Relaxed structures: LiAg2NbSe4

In LiAg2NbSe4, every Nb atom was replaced by Sb or Ta. Each began in the structure of LiAg2NbSe4, and the atoms and the lattice relaxed within its symmetry.

LiAg2NbSe4 (P-42m), relaxed in PBEsol (VASP):
{"group": "P-42m", "cell": {"a": 6.01, "c": 6.296}, "sites": [["Ag", "2f", 0, 0.5, 0.5], ["Li", "1a", 0, 0, 0], ["Nb", "1c", 0, 0, 0.5], ["Se", "4n", 0.2289, 0.2289, 0.2641]]}

LiAg2NbSe4 (P-42m), relaxed in WC (GPAW):
{"group": "P-42m", "cell": {"a": 6.028, "c": 6.359}, "sites": [["Ag", "2f", 0, 0.5, 0.5], ["Li", "1a", 0, 0, 0], ["Nb", "1c", 0, 0, 0.5], ["Se", "4n", 0.2282, 0.2282, 0.2665]]}

LiAg2NbSe4 (P-42m), relaxed in MS-B86bl (VASP):
{"group": "P-42m", "cell": {"a": 6.12, "c": 6.541}, "sites": [["Ag", "2f", 0, 0.5, 0.5], ["Li", "1a", 0, 0, 0], ["Nb", "1c", 0, 0, 0.5], ["Se", "4n", 0.2247, 0.2247, 0.2719]]}

LiAg2NbSe4 (P-42m), relaxed in AM05 (SIESTA):
{"group": "P-42m", "cell": {"a": 6.052, "c": 6.41}, "sites": [["Ag", "2f", 0, 0.5, 0.5], ["Li", "1a", 0, 0, 0], ["Nb", "1c", 0, 0, 0.5], ["Se", "4n", 0.2275, 0.2275, 0.2663]]}

LiAg2SbSe4 (P-42m), relaxed in WC (GPAW):
{"group": "P-42m", "cell": {"a": 6.438, "c": 6.412}, "sites": [["Ag", "2f", 0, 0.5, 0.5], ["Li", "1a", 0, 0, 0], ["Sb", "1c", 0, 0, 0.5], ["Se", "4n", 0.2224, 0.2224, 0.2712]]}

LiAg2SbSe4 (P-42m), relaxed in r2SCAN (GPAW):
{"group": "P-42m", "cell": {"a": 6.582, "c": 6.41}, "sites": [["Ag", "2f", 0, 0.5, 0.5], ["Li", "1a", 0, 0, 0], ["Sb", "1c", 0, 0, 0.5], ["Se", "4n", 0.2167, 0.2167, 0.2719]]}

LiAg2SbSe4 (P-42m), relaxed in HSE06 (VASP):
{"group": "P-42m", "cell": {"a": 6.656, "c": 6.425}, "sites": [["Ag", "2f", 0, 0.5, 0.5], ["Li", "1a", 0, 0, 0], ["Sb", "1c", 0, 0, 0.5], ["Se", "4n", 0.2135, 0.2135, 0.2745]]}

LiAg2SbSe4 (P-42m), relaxed in AM05 (SIESTA):
{"group": "P-42m", "cell": {"a": 6.38, "c": 6.496}, "sites": [["Ag", "2f", 0, 0.5, 0.5], ["Li", "1a", 0, 0, 0], ["Sb", "1c", 0, 0, 0.5], ["Se", "4n", 0.2251, 0.2251, 0.2673]]}

LiAg2TaSe4 (P-42m), relaxed in WC (GPAW):
{"group": "P-42m", "cell": {"a": 6.049, "c": 6.374}, "sites": [["Ag", "2f", 0, 0.5, 0.5], ["Li", "1a", 0, 0, 0], ["Se", "4n", 0.227, 0.227, 0.267], ["Ta", "1c", 0, 0, 0.5]]}

LiAg2TaSe4 (P-42m), relaxed in r2SCAN (GPAW):
{"group": "P-42m", "cell": {"a": 6.154, "c": 6.396}, "sites": [["Ag", "2f", 0, 0.5, 0.5], ["Li", "1a", 0, 0, 0], ["Se", "4n", 0.2224, 0.2224, 0.2674], ["Ta", "1c", 0, 0, 0.5]]}

LiAg2TaSe4 (P-42m), relaxed in MS-B86bl (VASP):
{"group": "P-42m", "cell": {"a": 6.138, "c": 6.541}, "sites": [["Ag", "2f", 0, 0.5, 0.5], ["Li", "1a", 0, 0, 0], ["Se", "4n", 0.2234, 0.2234, 0.2722], ["Ta", "1c", 0, 0, 0.5]]}

LiAg2TaSe4 (P-42m), relaxed in HSE06 (VASP):
{"group": "P-42m", "cell": {"a": 6.212, "c": 6.405}, "sites": [["Ag", "2f", 0, 0.5, 0.5], ["Li", "1a", 0, 0, 0], ["Se", "4n", 0.2193, 0.2193, 0.2691], ["Ta", "1c", 0, 0, 0.5]]}

LiAg2TaSe4 (P-42m), relaxed in AM05 (SIESTA):
{"group": "P-42m", "cell": {"a": 6.069, "c": 6.423}, "sites": [["Ag", "2f", 0, 0.5, 0.5], ["Li", "1a", 0, 0, 0], ["Se", "4n", 0.2258, 0.2258, 0.2671], ["Ta", "1c", 0, 0, 0.5]]}
